Relaxed structures from a DFT study of a Si dangling bond (backed by three Si, a centre of the Pb family) near the interface of SiO2 on Si(001) (model 3)

They can include metastable forms and reference structures, such as a clean host or a free molecule. Learned potentials proposed many of the starting structures, and made any amorphous part.

A periodic cell (H5O69Si133, charge -1), relaxed in r2SCAN:
207
Lattice="10.8886 0 0 0 10.8886 0 0.5359 0.1607 30.0152" pbc="T T T"
O 2.816 8.188 0.145
O 8.322 2.701 0.24
Si 4.403 4.107 0.629
Si 1.66 7.097 0.603
Si 3.937 9.31 0.623
Si 1.293 1.283 0.712
Si 9.147 9.1 0.744
Si 7.25 1.56 0.771
Si 9.435 3.773 0.828
Si 7.459 7.378 0.768
Si 2.822 5.407 1.847
Si 5.582 8.207 1.943
Si 2.836 0.031 1.968
Si 8.329 5.516 1.969
Si 0.097 8.205 1.97
Si 5.678 2.77 2.054
Si 8.302 10.843 2.096
Si 0.047 2.615 2.171
Si 4.232 1.383 3.331
Si 1.492 4.082 3.322
Si 4.226 6.759 3.264
Si 1.462 9.565 3.35
Si 6.988 4.161 3.401
Si 9.72 6.787 3.38
Si 6.846 9.563 3.412
Si 9.634 1.265 3.519
Si 2.858 8.15 4.641
Si 2.861 2.735 4.697
Si 0.169 5.43 4.741
Si 5.563 5.466 4.727
Si 8.285 8.164 4.696
Si 5.537 0.038 4.77
Si 8.297 2.735 4.764
Si 0.149 10.845 4.819
Si 1.507 1.373 6.098
Si 6.92 1.39 6.119
Si 4.214 4.092 6.083
Si 9.686 4.073 6.107
Si 1.526 6.811 6.074
Si 6.935 6.82 6.089
Si 4.181 9.514 6.071
Si 9.636 9.493 6.117
Si 8.303 5.439 7.438
Si 0.136 8.142 7.446
Si 5.566 8.182 7.448
Si 2.842 10.881 7.449
Si 0.145 2.714 7.475
Si 5.566 2.745 7.465
Si 2.868 5.454 7.458
Si 8.291 10.895 7.462
Si 4.203 1.367 8.794
Si 9.658 1.356 8.841
Si 1.513 4.077 8.82
Si 6.948 4.092 8.824
Si 4.226 6.816 8.836
Si 9.673 6.781 8.805
Si 1.478 9.521 8.813
Si 6.917 9.545 8.822
Si 8.296 8.149 10.136
Si 2.877 2.721 10.184
Si 8.291 2.726 10.203
Si 11.032 5.422 10.17
Si 5.6 5.451 10.192
Si 2.847 8.183 10.19
Si 5.546 10.924 10.168
Si 11.022 10.872 10.193
Si 1.525 1.345 11.537
Si 1.506 6.771 11.533
Si 9.63 9.492 11.513
Si 4.196 9.582 11.547
Si 6.876 1.392 11.556
Si 4.249 4.081 11.556
Si 9.681 4.082 11.557
Si 6.965 6.815 11.55
Si 5.588 8.217 12.845
Si 8.199 10.828 12.821
Si 11.061 2.701 12.875
Si 8.328 5.449 12.932
Si 2.918 5.456 12.907
Si 10.979 8.095 12.855
Si 5.56 2.756 13.007
Si 2.856 10.918 12.979
Si 9.592 1.295 14.067
Si 1.573 4.051 14.234
Si 4.274 6.9 14.238
Si 1.473 9.405 14.177
Si 9.675 6.789 14.339
Si 6.873 9.536 14.298
Si 4.227 1.376 14.424
Si 6.976 4.147 14.351
Si 10.895 10.743 15.382
Si 8.376 2.656 15.54
Si 11.127 5.403 15.597
Si 8.265 8.187 15.649
Si 2.918 8.251 15.616
Si 5.777 5.755 15.653
Si 3.053 2.959 15.765
Si 5.509 10.82 15.777
O 1.031 0.945 16.052
Si 10.104 3.664 16.78
Si 7.238 1.122 16.924
Si 4.223 4.624 16.863
Si 1.829 6.597 16.884
Si 9.412 9.758 16.907
Si 3.769 9.861 17.096
Si 0.811 2.027 17.232
O 2.325 2.623 17.256
Si 6.875 7.166 17.257
O 3.022 5.602 17.426
O 8.356 10.907 17.435
O 5.009 3.993 18.145
H 9.689 4.049 18.141
O 6.77 1.994 18.234
O 1.078 7.191 18.209
O 10.008 9.005 18.244
Si 5.287 8.61 18.304
O 11.183 1.205 18.533
Si 6.315 3.404 18.877
O 7.545 4.469 18.903
O 9.548 6.446 18.935
Si 10.621 7.671 18.943
Si 7.966 6.043 19.104
O 6.03 9.801 19.223
O 4.741 7.542 19.476
Si 10.914 1.214 20.117
O 5.852 3.129 20.39
O 9.325 1.156 20.492
O 11.037 8.099 20.454
O 4.68 0.782 20.738
O 0.664 2.577 20.677
O 7.725 6.325 20.711
Si 5.66 10.386 20.684
O 0.694 10.754 20.738
O 3.26 2.941 21.012
Si 4.551 7.672 21.075
Si 4.728 2.326 21.216
O 1.594 4.944 21.389
Si 10.931 9.416 21.381
O 7.032 10.874 21.377
O 3.03 7.256 21.458
O 4.912 9.197 21.513
Si 8.591 0.231 21.613
Si 1.784 3.324 21.555
O 9.352 9.691 21.648
O 5.5 6.677 21.931
Si 6.994 6.112 22.14
Si 2.335 6.063 22.291
O 6.971 4.556 22.626
O 5.214 2.502 22.76
O 0.783 9.154 22.791
O 8.754 0.95 23.05
O 1.525 2.818 23.068
O 3.479 5.242 23.099
O 1.348 6.675 23.413
O 7.684 6.957 23.351
Si 6.202 3.49 23.581
H 1.983 3.243 23.8
Si 0.66 8.034 23.941
O 10.015 7.703 24.24
O 7.217 2.564 24.435
Si 8.094 1.204 24.489
Si 3.922 5.114 24.633
O 5.332 4.339 24.658
Si 8.567 7.202 24.68
O 7.184 10.804 24.92
O 2.742 4.216 25.307
O 4.056 6.567 25.317
O 1.34 8.569 25.293
O 9.319 1.428 25.526
O 8.701 5.803 25.51
O 7.957 8.359 25.652
O 5.439 8.826 25.724
H 2.809 10.564 25.82
Si 6.888 9.55 25.912
O 0.76 2.689 26.161
Si 4.545 7.651 26.415
Si 2.133 9.41 26.42
Si 10.157 2.23 26.64
Si 2.041 3.566 26.607
O 9.355 3.604 26.984
Si 8.969 5.185 26.982
O 3.246 8.386 27.051
O 3.131 2.612 27.322
O 5.309 4.139 27.416
O 6.939 10.169 27.419
O 5.402 6.823 27.527
O 1.095 9.951 27.544
O 1.643 4.774 27.595
O 5.379 1.431 27.734
O 10.193 6.023 27.671
O 7.613 5.361 27.839
O 10.358 1.186 27.874
Si 4.58 2.808 28.006
Si 6.027 5.438 28.098
Si 6.159 0.215 28.486
Si 0.579 5.523 28.55
Si 11.029 10.762 28.568
O 9.922 9.74 29.18
O 1.372 6.723 29.288
H 7.708 7.303 29.35
O 5.102 10.175 29.294
O 7.216 0.915 29.482
O 4.423 3.102 29.593
O 10.9 4.444 29.602
H 2.353 2.388 29.736
O 5.762 5.352 29.702
O 0.972 0.333 29.873

A periodic cell (H5O69Si133, net moment 1 μB), relaxed in r2SCAN:
207
Lattice="10.8886 0 0 0 10.8886 0 0.5359 0.1607 30.0152" pbc="T T T"
O 2.814 8.192 0.146
O 8.321 2.705 0.239
Si 4.401 4.107 0.63
Si 1.658 7.101 0.599
Si 3.934 9.314 0.62
Si 1.289 1.286 0.712
Si 9.143 9.1 0.741
Si 7.25 1.563 0.767
Si 9.435 3.776 0.825
Si 7.455 7.378 0.763
Si 2.82 5.411 1.843
Si 5.579 8.21 1.938
Si 2.834 0.035 1.965
Si 8.326 5.52 1.963
Si 0.094 8.207 1.965
Si 5.678 2.772 2.052
Si 8.302 10.845 2.091
Si 0.046 2.619 2.17
Si 4.231 1.386 3.325
Si 1.491 4.087 3.318
Si 4.223 6.763 3.257
Si 1.459 9.568 3.342
Si 6.987 4.164 3.395
Si 9.718 6.79 3.373
Si 6.843 9.566 3.405
Si 9.633 1.267 3.514
Si 2.855 8.153 4.632
Si 2.859 2.739 4.689
Si 0.166 5.433 4.734
Si 5.561 5.47 4.719
Si 8.282 8.168 4.687
Si 5.536 0.041 4.762
Si 8.295 2.738 4.756
Si 0.148 10.847 4.812
Si 1.507 1.375 6.089
Si 6.918 1.393 6.109
Si 4.212 4.095 6.074
Si 9.684 4.075 6.097
Si 1.523 6.815 6.064
Si 6.932 6.823 6.079
Si 4.178 9.517 6.059
Si 9.633 9.496 6.108
Si 8.301 5.442 7.426
Si 2.865 5.457 7.446
Si 0.133 8.145 7.435
Si 5.562 8.185 7.435
Si 2.843 10.883 7.438
Si 0.143 2.715 7.463
Si 5.565 2.749 7.454
Si 8.289 10.899 7.45
Si 4.203 1.371 8.783
Si 9.655 1.36 8.829
Si 1.508 4.08 8.806
Si 6.947 4.095 8.811
Si 4.222 6.82 8.822
Si 9.669 6.783 8.793
Si 1.476 9.524 8.798
Si 6.913 9.549 8.807
Si 8.288 8.152 10.118
Si 2.873 2.724 10.167
Si 8.292 2.732 10.19
Si 11.026 5.422 10.156
Si 5.597 5.455 10.174
Si 2.841 8.184 10.174
Si 5.549 10.931 10.156
Si 11.02 10.875 10.176
Si 1.517 1.353 11.519
Si 6.882 1.397 11.546
Si 4.248 4.083 11.534
Si 9.677 4.087 11.548
Si 1.501 6.769 11.515
Si 6.963 6.815 11.534
Si 9.628 9.491 11.49
Si 4.19 9.587 11.523
Si 10.958 8.081 12.83
Si 5.58 8.224 12.818
Si 8.224 10.843 12.807
Si 11.06 2.708 12.866
Si 2.908 5.444 12.886
Si 8.321 5.453 12.924
Si 5.566 2.772 12.986
Si 2.851 10.923 12.951
Si 9.603 1.311 14.077
Si 1.429 9.429 14.126
Si 1.564 4.056 14.232
Si 4.28 6.885 14.199
Si 6.969 4.159 14.349
Si 9.66 6.79 14.338
Si 6.892 9.53 14.252
Si 4.204 1.411 14.382
Si 10.889 10.743 15.393
Si 8.378 2.673 15.538
Si 2.813 8.172 15.523
Si 11.102 5.388 15.599
Si 8.257 8.198 15.649
Si 5.76 5.761 15.655
Si 5.579 10.904 15.683
Si 3.05 2.973 15.761
O 1.085 0.857 16.112
Si 10.118 3.634 16.788
Si 7.264 1.15 16.934
Si 4.215 4.63 16.872
Si 1.79 6.563 16.899
Si 4.013 9.622 16.864
Si 9.403 9.758 16.913
Si 0.833 1.991 17.243
O 2.345 2.597 17.254
Si 6.897 7.141 17.257
O 3.011 5.606 17.436
O 8.349 10.91 17.445
O 5.01 4.006 18.15
O 6.75 1.994 18.235
H 9.723 4.008 18.16
O 1.071 7.208 18.21
O 9.991 8.998 18.246
Si 5.359 8.558 18.395
O 11.197 1.202 18.555
Si 6.308 3.406 18.89
O 7.552 4.457 18.901
O 9.551 6.438 18.944
Si 10.613 7.675 18.959
Si 7.975 6.024 19.128
O 6.002 9.817 19.253
O 4.747 7.529 19.528
Si 10.916 1.219 20.142
O 5.846 3.128 20.397
O 9.325 1.158 20.503
O 11.034 8.107 20.46
O 0.664 2.587 20.688
O 7.711 6.32 20.719
Si 5.654 10.399 20.732
O 4.67 0.789 20.759
O 0.697 10.756 20.754
O 3.255 2.953 21.017
Si 4.55 7.668 21.137
Si 4.719 2.338 21.238
O 1.587 4.953 21.407
Si 10.932 9.419 21.403
O 7.036 10.883 21.391
O 3.027 7.259 21.489
O 4.913 9.2 21.545
Si 8.597 0.238 21.635
Si 1.781 3.334 21.574
O 9.352 9.695 21.658
O 5.508 6.676 21.971
Si 7.003 6.105 22.168
Si 2.328 6.062 22.323
O 6.98 4.547 22.633
O 5.212 2.51 22.774
O 0.792 9.15 22.8
O 8.76 0.958 23.065
O 1.526 2.815 23.08
O 3.478 5.238 23.112
O 1.345 6.676 23.442
O 7.705 6.957 23.357
Si 6.206 3.491 23.602
H 1.981 3.231 23.821
Si 0.664 8.042 23.967
O 10.016 7.723 24.256
O 7.216 2.559 24.45
Si 8.095 1.2 24.509
O 5.341 4.353 24.667
Si 3.922 5.112 24.651
Si 8.575 7.204 24.699
O 7.184 10.795 24.917
O 2.747 4.201 25.311
O 4.045 6.567 25.329
O 1.348 8.589 25.306
O 9.317 1.421 25.543
O 8.71 5.8 25.513
O 7.952 8.354 25.665
O 5.435 8.823 25.722
H 2.822 10.578 25.84
Si 6.883 9.547 25.918
O 0.757 2.685 26.162
Si 4.542 7.654 26.424
Si 2.142 9.425 26.439
Si 2.037 3.561 26.614
Si 10.157 2.229 26.653
O 9.355 3.604 26.991
Si 8.968 5.183 26.989
O 3.249 8.393 27.065
O 3.122 2.608 27.334
O 5.294 4.145 27.419
O 6.934 10.172 27.42
O 5.402 6.827 27.532
O 1.637 4.779 27.589
O 1.102 9.962 27.56
O 5.38 1.437 27.732
O 10.187 6.026 27.68
O 7.606 5.358 27.836
O 10.36 1.193 27.89
Si 4.574 2.809 28.011
Si 6.022 5.438 28.1
Si 6.155 0.221 28.486
Si 0.578 5.526 28.55
Si 11.027 10.765 28.58
O 9.917 9.738 29.178
O 1.373 6.727 29.285
H 7.703 7.303 29.345
O 5.097 10.183 29.293
O 7.214 0.918 29.481
O 4.42 3.1 29.599
O 10.907 4.447 29.606
H 2.344 2.383 29.727
O 5.761 5.352 29.706
O 0.957 0.329 29.896

A periodic cell (H5O69Si133, charge +1), relaxed in r2SCAN:
207
Lattice="10.8886 0 0 0 10.8886 0 0.5359 0.1607 30.0152" pbc="T T T"
O 2.812 8.195 0.148
O 8.32 2.708 0.239
Si 4.397 4.109 0.625
Si 1.656 7.104 0.593
Si 3.931 9.318 0.615
Si 1.285 1.286 0.707
Si 9.137 9.099 0.734
Si 7.249 1.565 0.761
Si 9.435 3.778 0.82
Si 7.449 7.378 0.757
Si 2.817 5.413 1.84
Si 5.577 8.211 1.934
Si 2.832 0.038 1.962
Si 5.675 2.773 2.047
Si 8.323 5.521 1.958
Si 0.09 8.21 1.96
Si 8.3 10.847 2.087
Si 0.046 2.623 2.167
Si 4.229 1.388 3.319
Si 1.489 4.091 3.313
Si 4.219 6.765 3.251
Si 1.456 9.57 3.335
Si 6.983 4.167 3.388
Si 9.714 6.792 3.367
Si 6.841 9.568 3.398
Si 9.632 1.269 3.506
Si 2.852 8.156 4.626
Si 2.857 2.741 4.683
Si 8.293 2.741 4.749
Si 0.162 5.436 4.729
Si 5.558 5.472 4.712
Si 8.28 8.17 4.681
Si 5.533 0.043 4.756
Si 0.145 10.849 4.807
Si 1.505 1.377 6.08
Si 6.916 1.395 6.1
Si 4.21 4.098 6.065
Si 9.682 4.077 6.089
Si 1.52 6.818 6.056
Si 6.929 6.826 6.071
Si 4.175 9.519 6.052
Si 9.631 9.498 6.1
Si 5.562 2.751 7.446
Si 8.297 5.445 7.418
Si 2.861 5.46 7.439
Si 11.019 8.147 7.429
Si 5.559 8.187 7.427
Si 2.841 10.886 7.431
Si 8.286 10.902 7.443
Si 0.14 2.717 7.456
Si 4.202 1.375 8.774
Si 9.653 1.362 8.819
Si 1.505 4.082 8.796
Si 6.946 4.096 8.8
Si 4.219 6.82 8.812
Si 9.667 6.784 8.784
Si 1.473 9.525 8.79
Si 6.911 9.551 8.797
Si 11.021 5.421 10.149
Si 8.284 8.154 10.111
Si 5.551 10.934 10.147
Si 2.87 2.727 10.161
Si 8.292 2.737 10.183
Si 5.593 5.455 10.166
Si 2.838 8.183 10.166
Si 11.018 10.878 10.17
Si 1.511 1.359 11.509
Si 6.885 1.401 11.535
Si 4.25 4.083 11.528
Si 9.675 4.089 11.544
Si 1.498 6.766 11.504
Si 6.963 6.809 11.524
Si 9.628 9.488 11.481
Si 4.188 9.591 11.505
Si 10.951 8.073 12.823
Si 5.575 8.229 12.806
Si 8.235 10.855 12.799
Si 11.06 2.711 12.865
Si 2.897 5.44 12.881
Si 8.318 5.454 12.925
Si 2.851 10.924 12.934
Si 5.57 2.772 12.98
Si 9.613 1.313 14.081
Si 1.419 9.442 14.097
Si 1.561 4.053 14.235
Si 4.296 6.868 14.178
Si 6.911 9.516 14.223
Si 6.971 4.152 14.349
Si 9.66 6.785 14.339
Si 4.189 1.417 14.362
Si 10.895 10.739 15.401
Si 8.388 2.674 15.545
Si 2.766 8.138 15.499
Si 11.094 5.376 15.608
Si 5.755 5.752 15.657
Si 8.261 8.205 15.653
Si 5.611 10.934 15.657
Si 3.052 2.971 15.764
O 1.109 0.827 16.129
Si 4.181 9.454 16.709
Si 10.127 3.619 16.806
Si 4.214 4.625 16.883
Si 1.773 6.539 16.922
Si 9.409 9.758 16.924
Si 7.286 1.159 16.953
Si 6.901 7.133 17.241
Si 0.846 1.97 17.256
O 2.358 2.581 17.255
O 3.011 5.604 17.445
O 8.354 10.907 17.457
O 6.75 1.996 18.242
O 5.01 4.002 18.154
H 9.735 3.99 18.179
O 1.068 7.202 18.225
O 9.999 8.997 18.248
Si 5.375 8.548 18.445
O 11.206 1.185 18.563
Si 6.307 3.407 18.903
O 7.548 4.465 18.891
O 9.538 6.446 18.939
Si 10.61 7.676 18.976
Si 7.971 6.023 19.15
O 5.972 9.839 19.257
O 4.754 7.521 19.551
Si 10.924 1.215 20.156
O 5.851 3.133 20.408
O 9.332 1.158 20.508
O 11.025 8.108 20.473
O 0.677 2.588 20.679
O 7.699 6.322 20.728
O 4.667 0.801 20.775
Si 5.647 10.413 20.756
O 0.703 10.751 20.763
O 3.261 2.971 21.018
Si 4.546 7.668 21.17
Si 4.719 2.352 21.256
O 1.581 4.958 21.413
Si 10.934 9.42 21.423
O 7.043 10.882 21.383
O 3.022 7.26 21.497
Si 8.601 0.245 21.647
Si 1.783 3.34 21.58
O 4.909 9.205 21.553
O 9.355 9.701 21.674
O 5.511 6.682 21.993
Si 7.006 6.107 22.192
Si 2.323 6.061 22.338
O 6.984 4.548 22.643
O 5.214 2.519 22.788
O 0.799 9.148 22.812
O 8.751 0.974 23.069
O 1.528 2.809 23.079
O 3.479 5.239 23.116
O 7.718 6.964 23.361
O 1.344 6.676 23.456
Si 6.209 3.498 23.621
H 1.972 3.219 23.829
Si 0.669 8.044 23.986
O 10.021 7.73 24.271
Si 8.091 1.202 24.521
O 7.214 2.563 24.468
O 5.343 4.367 24.676
Si 3.917 5.115 24.66
Si 8.58 7.208 24.713
O 7.182 10.793 24.914
O 2.745 4.195 25.308
O 4.031 6.571 25.335
O 1.357 8.594 25.319
O 8.708 5.798 25.517
O 9.316 1.415 25.551
O 7.951 8.356 25.673
O 5.434 8.821 25.715
Si 6.879 9.547 25.919
H 2.827 10.588 25.852
O 0.754 2.684 26.159
Si 4.541 7.657 26.427
Si 2.15 9.433 26.451
Si 2.033 3.559 26.614
Si 10.157 2.229 26.658
O 9.354 3.603 26.994
Si 8.965 5.181 26.994
O 3.257 8.402 27.076
O 3.117 2.607 27.336
O 5.287 4.148 27.421
O 6.928 10.174 27.419
O 5.405 6.829 27.531
O 1.635 4.78 27.585
O 1.108 9.967 27.571
O 5.378 1.442 27.732
O 10.183 6.027 27.683
O 7.604 5.354 27.84
O 10.362 1.197 27.898
Si 4.568 2.811 28.011
Si 6.02 5.439 28.1
Si 6.152 0.225 28.483
Si 0.578 5.528 28.546
Si 11.024 10.766 28.584
O 9.911 9.737 29.175
O 1.373 6.73 29.281
H 7.696 7.301 29.34
O 5.094 10.188 29.293
O 7.212 0.918 29.481
O 4.413 3.1 29.601
O 10.911 4.45 29.608
H 2.334 2.376 29.713
O 5.757 5.355 29.706
O 0.942 0.324 29.911

A periodic cell (H5O69Si133, charge +1), relaxed in HSE06:
207
Lattice="10.8886 0 0 0 10.8886 0 0.5359 0.1607 30.0152" pbc="T T T"
O 2.821 8.186 0.181
O 8.318 2.709 0.277
Si 4.406 4.116 0.643
Si 1.666 7.096 0.623
Si 3.937 9.31 0.647
Si 1.29 1.278 0.728
Si 7.25 1.563 0.789
Si 7.463 7.378 0.798
Si 9.15 9.102 0.764
Si 9.434 3.775 0.852
Si 2.831 5.415 1.866
Si 2.827 0.025 1.985
Si 8.328 5.517 1.992
Si 0.097 8.203 1.983
Si 5.584 8.208 1.96
Si 5.674 2.77 2.066
Si 8.304 10.845 2.11
Si 0.052 2.616 2.185
Si 4.227 1.383 3.334
Si 1.496 4.086 3.328
Si 4.228 6.763 3.276
Si 6.982 4.162 3.409
Si 9.721 6.789 3.39
Si 1.458 9.562 3.36
Si 6.846 9.566 3.419
Si 9.636 1.266 3.527
Si 2.857 8.151 4.643
Si 2.86 2.737 4.696
Si 0.171 5.431 4.741
Si 5.561 5.468 4.73
Si 8.284 8.167 4.693
Si 5.535 0.042 4.768
Si 8.295 2.737 4.761
Si 0.148 10.845 4.822
Si 1.508 1.375 6.091
Si 6.918 1.392 6.109
Si 4.212 4.093 6.076
Si 9.685 4.074 6.096
Si 1.525 6.813 6.067
Si 6.934 6.823 6.082
Si 4.178 9.517 6.061
Si 9.632 9.495 6.11
Si 5.566 2.748 7.449
Si 8.302 5.441 7.421
Si 2.864 5.455 7.443
Si 0.132 8.143 7.43
Si 5.562 8.185 7.431
Si 2.844 10.884 7.435
Si 8.288 10.899 7.445
Si 0.142 2.714 7.459
Si 4.205 1.373 8.774
Si 9.653 1.36 8.819
Si 1.506 4.08 8.796
Si 6.948 4.094 8.799
Si 4.221 6.818 8.812
Si 9.669 6.783 8.783
Si 1.474 9.523 8.787
Si 6.912 9.55 8.797
Si 11.023 5.421 10.142
Si 8.286 8.151 10.102
Si 5.554 10.934 10.141
Si 2.872 2.726 10.152
Si 8.292 2.734 10.177
Si 5.596 5.453 10.158
Si 2.837 8.181 10.157
Si 11.018 10.875 10.159
Si 1.511 1.358 11.493
Si 6.885 1.4 11.53
Si 4.25 4.082 11.516
Si 9.673 4.09 11.531
Si 1.498 6.768 11.497
Si 6.963 6.809 11.512
Si 9.627 9.488 11.468
Si 4.187 9.59 11.49
Si 11.059 2.711 12.84
Si 10.949 8.075 12.808
Si 5.572 8.227 12.781
Si 8.24 10.854 12.784
Si 2.897 5.437 12.863
Si 8.316 5.452 12.904
Si 2.85 10.924 12.911
Si 5.567 2.773 12.966
Si 9.619 1.316 14.061
Si 1.414 9.454 14.076
Si 1.557 4.05 14.209
Si 4.298 6.868 14.158
Si 6.909 9.508 14.199
Si 4.179 1.417 14.34
Si 6.966 4.156 14.327
Si 9.653 6.786 14.317
Si 10.889 10.742 15.385
Si 8.384 2.676 15.508
Si 2.743 8.123 15.462
Si 11.088 5.373 15.569
Si 5.75 5.751 15.636
Si 8.247 8.193 15.628
Si 5.622 10.945 15.617
Si 3.037 2.968 15.739
O 1.095 0.799 16.156
Si 4.242 9.386 16.628
Si 10.121 3.62 16.764
Si 7.29 1.165 16.921
Si 4.205 4.62 16.852
Si 1.761 6.526 16.894
Si 9.393 9.75 16.885
Si 0.834 1.976 17.244
O 2.345 2.582 17.226
Si 6.897 7.123 17.229
O 3.004 5.601 17.411
O 8.345 10.904 17.418
O 5.011 4.003 18.118
H 9.716 4.009 18.128
O 6.748 2.006 18.202
O 1.05 7.194 18.188
O 9.989 8.986 18.2
Si 5.375 8.537 18.438
O 11.192 1.243 18.575
Si 6.298 3.407 18.875
O 7.538 4.465 18.881
O 9.528 6.451 18.93
Si 10.601 7.679 18.944
Si 7.968 6.017 19.148
O 5.93 9.849 19.233
O 4.75 7.524 19.546
Si 10.914 1.242 20.165
O 5.829 3.124 20.372
O 11.029 8.131 20.428
O 9.325 1.179 20.521
O 0.663 2.603 20.713
O 7.703 6.308 20.725
Si 5.632 10.417 20.738
O 0.693 10.768 20.743
O 4.652 0.802 20.765
O 3.248 2.972 21.018
Si 4.707 2.353 21.239
Si 4.551 7.671 21.167
O 7.037 10.878 21.343
O 1.582 4.961 21.445
Si 10.925 9.432 21.389
O 3.034 7.252 21.496
O 4.902 9.211 21.538
Si 8.59 0.242 21.634
Si 1.782 3.344 21.602
O 9.345 9.702 21.629
O 5.532 6.706 21.989
Si 7.016 6.11 22.194
Si 2.327 6.072 22.354
O 6.964 4.554 22.645
O 5.215 2.519 22.762
O 0.779 9.156 22.78
O 8.728 0.933 23.071
O 1.546 2.803 23.097
O 3.478 5.258 23.139
O 7.744 6.951 23.363
O 1.347 6.708 23.455
Si 6.197 3.491 23.611
H 1.969 3.226 23.85
Si 0.668 8.077 23.974
O 10.027 7.757 24.283
O 7.208 2.554 24.442
Si 8.085 1.198 24.522
O 5.324 4.334 24.676
Si 3.916 5.111 24.678
Si 8.593 7.218 24.72
O 7.177 10.803 24.95
O 2.732 4.209 25.327
O 1.371 8.654 25.284
O 4.06 6.56 25.352
O 9.319 1.44 25.531
O 8.736 5.819 25.534
O 7.945 8.365 25.667
O 5.435 8.82 25.75
Si 6.876 9.551 25.944
H 2.849 10.609 25.901
O 0.759 2.682 26.183
Si 4.54 7.651 26.449
Si 2.151 9.445 26.457
Si 2.034 3.561 26.635
Si 10.155 2.231 26.658
O 9.358 3.608 26.995
Si 8.977 5.187 27.006
O 3.239 8.387 27.068
O 3.131 2.62 27.345
O 5.312 4.141 27.44
O 6.923 10.174 27.444
O 1.631 4.768 27.615
O 5.393 6.822 27.558
O 1.094 9.957 27.571
O 10.192 6.02 27.71
O 5.374 1.439 27.772
O 7.61 5.371 27.838
O 10.343 1.177 27.881
Si 4.577 2.817 28.032
Si 6.029 5.439 28.117
Si 6.153 0.223 28.516
Si 0.581 5.52 28.579
Si 11.02 10.764 28.586
O 9.922 9.738 29.206
O 1.384 6.71 29.317
O 5.105 10.185 29.331
H 7.716 7.291 29.383
O 7.214 0.917 29.509
O 4.408 3.123 29.614
O 10.904 4.451 29.64
O 5.777 5.35 29.723
H 2.376 2.375 29.763
O 0.95 0.348 29.893
